Relaxed structures from a DFT study of RuO(EtCp) adsorbed on Ru(0001)

They can include metastable forms and reference structures, such as a clean host or a free molecule. Learned potentials proposed many of the starting structures, and made any amorphous part.

A slab (C7H9ORu65), relaxed in rev-vdW-DF2 with the first 32 atoms held:
82
Lattice="10.8425 0 0 -5.4212 9.3898 0 0 0 25" pbc="T T F"
Ru 0 1.565 6
Ru 2.711 1.565 6
Ru 5.421 1.565 6
Ru 8.132 1.565 6
Ru -1.355 3.912 6
Ru 1.355 3.912 6
Ru 4.066 3.912 6
Ru 6.777 3.912 6
Ru -2.711 6.26 6
Ru 0 6.26 6
Ru 2.711 6.26 6
Ru 5.421 6.26 6
Ru -4.066 8.607 6
Ru -1.355 8.607 6
Ru 1.355 8.607 6
Ru 4.066 8.607 6
Ru 1.355 0.783 8.138
Ru 4.066 0.783 8.138
Ru 6.777 0.783 8.138
Ru 9.487 0.783 8.138
Ru 0 3.13 8.138
Ru 2.711 3.13 8.138
Ru 5.421 3.13 8.138
Ru 8.132 3.13 8.138
Ru -1.355 5.477 8.138
Ru 1.355 5.477 8.138
Ru 4.066 5.477 8.138
Ru 6.777 5.477 8.138
Ru -2.711 7.825 8.138
Ru 0 7.825 8.138
Ru 2.711 7.825 8.138
Ru 5.421 7.825 8.138
Ru 0.009 6.237 10.247
Ru 0.016 1.56 10.276
Ru 2.718 1.556 10.267
Ru 5.427 1.555 10.254
Ru 8.148 1.557 10.26
Ru -1.359 3.906 10.263
Ru 1.362 3.902 10.281
Ru 4.068 3.902 10.276
Ru 6.779 3.9 10.269
Ru -2.701 6.257 10.265
Ru 2.715 6.262 10.276
Ru 5.427 6.258 10.263
Ru -4.062 8.603 10.267
Ru -1.357 8.615 10.271
Ru 1.364 8.608 10.275
Ru 4.071 8.604 10.27
Ru 1.384 0.772 12.332
Ru 9.508 0.796 12.329
Ru -0.009 3.116 12.333
Ru 2.712 3.131 12.333
Ru 8.131 3.113 12.328
Ru 5.422 3.169 12.33
Ru 1.372 5.445 12.337
Ru -1.362 5.458 12.328
Ru 4.068 5.49 12.329
Ru 6.778 5.478 12.322
Ru -2.724 7.81 12.338
Ru 5.395 7.82 12.332
Ru 4.104 0.755 12.419
Ru 6.807 0.846 12.419
Ru -0.128 7.706 12.355
Ru 2.769 7.792 12.369
O 5.507 0.786 13.949
Ru 1.128 8.484 14.311
H 1.515 5.589 15.059
H -1.194 5.917 15.137
H -2.218 8.24 15.136
H 3.6 7.279 15.447
C 1.455 6.593 15.483
C 2.563 7.48 15.701
C -1.101 6.59 16.012
H -3.222 7.055 16.006
C 0.26 7.212 15.986
C -2.258 7.584 16.024
C 2.064 8.643 16.372
C 0.656 8.485 16.518
H 8.068 0.126 16.658
H -1.161 5.932 16.9
H -2.24 8.227 16.917
H -0.022 9.238 16.917

A slab (C7H9ORu65), relaxed in rev-vdW-DF2 with the first 32 atoms held:
82
Lattice="10.8425 0 0 -5.4212 9.3898 0 0 0 25" pbc="T T F"
Ru 0 1.565 6
Ru 2.711 1.565 6
Ru 5.421 1.565 6
Ru 8.132 1.565 6
Ru -1.355 3.912 6
Ru 1.355 3.912 6
Ru 4.066 3.912 6
Ru 6.777 3.912 6
Ru -2.711 6.26 6
Ru 0 6.26 6
Ru 2.711 6.26 6
Ru 5.421 6.26 6
Ru -4.066 8.607 6
Ru -1.355 8.607 6
Ru 1.355 8.607 6
Ru 4.066 8.607 6
Ru 1.355 0.783 8.138
Ru 4.066 0.783 8.138
Ru 6.777 0.783 8.138
Ru 9.487 0.783 8.138
Ru 0 3.13 8.138
Ru 2.711 3.13 8.138
Ru 5.421 3.13 8.138
Ru 8.132 3.13 8.138
Ru -1.355 5.477 8.138
Ru 1.355 5.477 8.138
Ru 4.066 5.477 8.138
Ru 6.777 5.477 8.138
Ru -2.711 7.825 8.138
Ru 0 7.825 8.138
Ru 2.711 7.825 8.138
Ru 5.421 7.825 8.138
Ru 2.703 1.582 10.245
Ru 8.153 1.572 10.238
Ru -1.351 8.584 10.224
Ru 0.003 1.56 10.265
Ru 5.426 1.564 10.263
Ru -1.347 3.907 10.271
Ru 1.359 3.915 10.277
Ru 4.081 3.904 10.28
Ru 6.769 3.903 10.284
Ru -2.708 6.264 10.288
Ru 0.009 6.272 10.292
Ru 2.719 6.251 10.273
Ru 5.427 6.253 10.267
Ru -4.049 8.593 10.278
Ru 1.357 8.599 10.295
Ru 4.073 8.606 10.27
Ru 1.335 0.797 12.318
Ru 4.011 0.816 12.316
Ru 9.481 0.776 12.322
Ru 0.007 3.126 12.334
Ru 2.704 3.129 12.329
Ru 8.147 3.141 12.32
Ru -1.353 5.426 12.333
Ru 1.353 5.492 12.34
Ru 4.081 5.467 12.334
Ru 6.779 5.483 12.339
Ru 2.723 7.804 12.341
Ru 5.44 7.819 12.33
Ru 6.881 0.777 12.35
Ru 5.408 3.066 12.389
Ru -2.767 7.79 12.394
Ru 0.069 7.81 12.444
O -1.28 8.701 13.685
Ru 5.399 0.8 14.425
H 2.232 1.086 15.302
H 6.007 3.545 15.307
H 8.031 1.738 15.365
H 3.335 3.351 15.604
C 7.014 1.569 15.71
C 5.94 2.52 15.668
C 4.758 1.904 16.223
C 6.513 0.364 16.303
C 2.231 1.609 16.273
H 1.284 2.162 16.353
C 3.42 2.563 16.373
H 1.655 8.837 16.459
C 5.133 0.573 16.613
H -0.963 9.209 17.015
H 2.246 0.849 17.069
H 3.399 3.084 17.349

A slab (C7H9ORu65), relaxed in rev-vdW-DF2 with the first 32 atoms held:
82
Lattice="10.8425 0 0 -5.4212 9.3898 0 0 0 25" pbc="T T F"
Ru 0 1.565 6
Ru 2.711 1.565 6
Ru 5.421 1.565 6
Ru 8.132 1.565 6
Ru -1.355 3.912 6
Ru 1.355 3.912 6
Ru 4.066 3.912 6
Ru 6.777 3.912 6
Ru -2.711 6.26 6
Ru 0 6.26 6
Ru 2.711 6.26 6
Ru 5.421 6.26 6
Ru -4.066 8.607 6
Ru -1.355 8.607 6
Ru 1.355 8.607 6
Ru 4.066 8.607 6
Ru 1.355 0.783 8.138
Ru 4.066 0.783 8.138
Ru 6.777 0.783 8.138
Ru 9.487 0.783 8.138
Ru 0 3.13 8.138
Ru 2.711 3.13 8.138
Ru 5.421 3.13 8.138
Ru 8.132 3.13 8.138
Ru -1.355 5.477 8.138
Ru 1.355 5.477 8.138
Ru 4.066 5.477 8.138
Ru 6.777 5.477 8.138
Ru -2.711 7.825 8.138
Ru 0 7.825 8.138
Ru 2.711 7.825 8.138
Ru 5.421 7.825 8.138
Ru 0.013 1.56 10.265
Ru 2.721 1.553 10.27
Ru 5.431 1.556 10.274
Ru 8.137 1.551 10.275
Ru -1.357 3.893 10.257
Ru 1.357 3.91 10.263
Ru 4.073 3.912 10.264
Ru 6.785 3.915 10.275
Ru -2.706 6.26 10.278
Ru 0.008 6.267 10.275
Ru 2.719 6.256 10.267
Ru 5.43 6.254 10.27
Ru -4.074 8.599 10.256
Ru -1.345 8.599 10.251
Ru 1.36 8.601 10.269
Ru 4.066 8.602 10.277
Ru 1.362 0.768 12.325
Ru 4.076 0.827 12.329
Ru 6.785 0.784 12.332
Ru 9.499 0.768 12.33
Ru 0.006 3.119 12.328
Ru 2.717 3.133 12.323
Ru 5.42 3.142 12.33
Ru 8.119 3.087 12.331
Ru 1.368 5.466 12.333
Ru 4.089 5.47 12.333
Ru 2.68 7.811 12.331
Ru 5.416 7.836 12.33
Ru -1.25 5.37 12.377
Ru 6.726 5.436 12.374
Ru -0.023 7.791 12.422
Ru -2.734 7.899 12.408
O -1.424 7.844 13.934
Ru -2.542 6.206 14.337
H 8.727 2.666 14.993
H 0.151 3.832 14.989
H 6.349 4.067 15.231
C 7.048 4.807 15.613
H 0.191 2.244 15.791
H 5.761 6.639 15.82
C -1.743 3.224 15.876
C -0.221 3.261 15.86
C -2.416 4.561 15.924
C 6.729 6.162 15.955
C -1.879 5.794 16.424
C -2.931 6.772 16.462
H -0.847 5.962 16.723
H 8.751 2.648 16.754
H 0.188 3.733 16.767
H -2.825 7.812 16.763

A slab (C7H9ORu65), relaxed in rev-vdW-DF2 with the first 32 atoms held:
82
Lattice="10.8425 0 0 -5.4212 9.3898 0 0 0 25" pbc="T T F"
Ru 0 1.565 6
Ru 2.711 1.565 6
Ru 5.421 1.565 6
Ru 8.132 1.565 6
Ru -1.355 3.912 6
Ru 1.355 3.912 6
Ru 4.066 3.912 6
Ru 6.777 3.912 6
Ru -2.711 6.26 6
Ru 0 6.26 6
Ru 2.711 6.26 6
Ru 5.421 6.26 6
Ru -4.066 8.607 6
Ru -1.355 8.607 6
Ru 1.355 8.607 6
Ru 4.066 8.607 6
Ru 1.355 0.783 8.138
Ru 4.066 0.783 8.138
Ru 6.777 0.783 8.138
Ru 9.487 0.783 8.138
Ru 0 3.13 8.138
Ru 2.711 3.13 8.138
Ru 5.421 3.13 8.138
Ru 8.132 3.13 8.138
Ru -1.355 5.477 8.138
Ru 1.355 5.477 8.138
Ru 4.066 5.477 8.138
Ru 6.777 5.477 8.138
Ru -2.711 7.825 8.138
Ru 0 7.825 8.138
Ru 2.711 7.825 8.138
Ru 5.421 7.825 8.138
Ru 5.432 6.236 10.225
Ru -4.044 8.624 10.244
Ru 1.346 8.615 10.237
Ru -0.004 1.557 10.279
Ru 2.721 1.571 10.276
Ru 5.426 1.558 10.271
Ru 8.152 1.553 10.283
Ru -1.347 3.906 10.268
Ru 1.36 3.904 10.273
Ru 4.066 3.925 10.288
Ru 6.785 3.918 10.291
Ru -2.714 6.247 10.281
Ru 2.721 6.247 10.292
Ru 0.008 6.257 10.27
Ru -1.345 8.601 10.266
Ru 4.072 8.607 10.264
Ru 1.372 0.784 12.327
Ru 4.061 0.776 12.333
Ru 6.774 0.794 12.324
Ru -0.007 3.118 12.336
Ru 2.723 3.147 12.342
Ru 5.426 3.079 12.332
Ru 8.132 3.136 12.335
Ru -1.366 5.473 12.331
Ru 1.347 5.454 12.345
Ru -2.679 7.843 12.32
Ru 0.012 7.818 12.322
Ru 2.617 7.814 12.346
Ru 5.481 7.865 12.31
Ru 9.501 0.718 12.391
Ru 6.835 5.442 12.394
Ru 3.998 5.461 12.447
O 5.36 6.357 13.674
Ru 4.11 7.863 14.421
H 8.942 1.221 15.302
H -3.555 8.139 15.282
H 1.489 8.813 15.374
H 0.772 1.017 15.585
C 9.007 0.196 15.663
C 2.507 8.64 15.715
C 4.769 8.967 16.213
C 3.006 7.435 16.307
C -3.547 8.662 16.253
H -2.598 9.213 16.327
C 0.688 0.231 16.356
H 2.439 6.521 16.468
C 4.39 7.637 16.606
H 5.063 6.881 17.006
H -3.56 7.904 17.049
H 0.716 0.753 17.331

A slab (C7H9ORu65), relaxed in rev-vdW-DF2 with the first 32 atoms held:
82
Lattice="10.8425 0 0 -5.4212 9.3898 0 0 0 25" pbc="T T F"
Ru 0 1.565 6
Ru 2.711 1.565 6
Ru 5.421 1.565 6
Ru 8.132 1.565 6
Ru -1.355 3.912 6
Ru 1.355 3.912 6
Ru 4.066 3.912 6
Ru 6.777 3.912 6
Ru -2.711 6.26 6
Ru 0 6.26 6
Ru 2.711 6.26 6
Ru 5.421 6.26 6
Ru -4.066 8.607 6
Ru -1.355 8.607 6
Ru 1.355 8.607 6
Ru 4.066 8.607 6
Ru 1.355 0.783 8.138
Ru 4.066 0.783 8.138
Ru 6.777 0.783 8.138
Ru 9.487 0.783 8.138
Ru 0 3.13 8.138
Ru 2.711 3.13 8.138
Ru 5.421 3.13 8.138
Ru 8.132 3.13 8.138
Ru -1.355 5.477 8.138
Ru 1.355 5.477 8.138
Ru 4.066 5.477 8.138
Ru 6.777 5.477 8.138
Ru -2.711 7.825 8.138
Ru 0 7.825 8.138
Ru 2.711 7.825 8.138
Ru 5.421 7.825 8.138
Ru 4.05 3.909 10.248
Ru 6.797 3.92 10.226
Ru 1.36 8.584 10.236
Ru 0.011 1.562 10.273
Ru 2.726 1.557 10.281
Ru 5.426 1.564 10.266
Ru 8.141 1.568 10.292
Ru -1.36 3.9 10.288
Ru 1.357 3.907 10.278
Ru -2.712 6.256 10.287
Ru 0.009 6.255 10.27
Ru 2.716 6.26 10.266
Ru 5.441 6.253 10.278
Ru -4.057 8.606 10.267
Ru -1.35 8.618 10.283
Ru 4.07 8.603 10.269
Ru 6.827 0.704 12.344
Ru 1.369 0.775 12.334
Ru 9.511 0.781 12.338
Ru -0.016 3.126 12.339
Ru 2.711 3.135 12.333
Ru 5.36 3.151 12.335
Ru -1.309 5.501 12.331
Ru 1.361 5.475 12.333
Ru 4.042 5.489 12.317
Ru -2.716 7.819 12.338
Ru -0.003 7.809 12.319
Ru 2.713 7.833 12.32
Ru 5.434 7.815 12.33
Ru 4.114 0.825 12.384
Ru 8.177 3.083 12.442
Ru 6.778 5.55 12.393
O 6.733 3.828 13.681
Ru 6.199 1.983 14.449
H 1.371 8.593 15.239
H 9.209 0.446 15.406
H -1.477 2.982 15.377
H 4.234 0.066 15.498
C 6.48 0.161 15.65
C 5.127 0.617 15.782
C 7.367 1.168 16.172
C 8.858 1.058 16.256
H -0.158 2.232 16.299
C -1.245 2.394 16.279
C 5.166 1.922 16.385
C 6.539 2.253 16.618
H 4.306 2.55 16.602
H 6.9 3.2 17.014
H 9.106 0.479 17.166
H -1.512 2.995 17.161
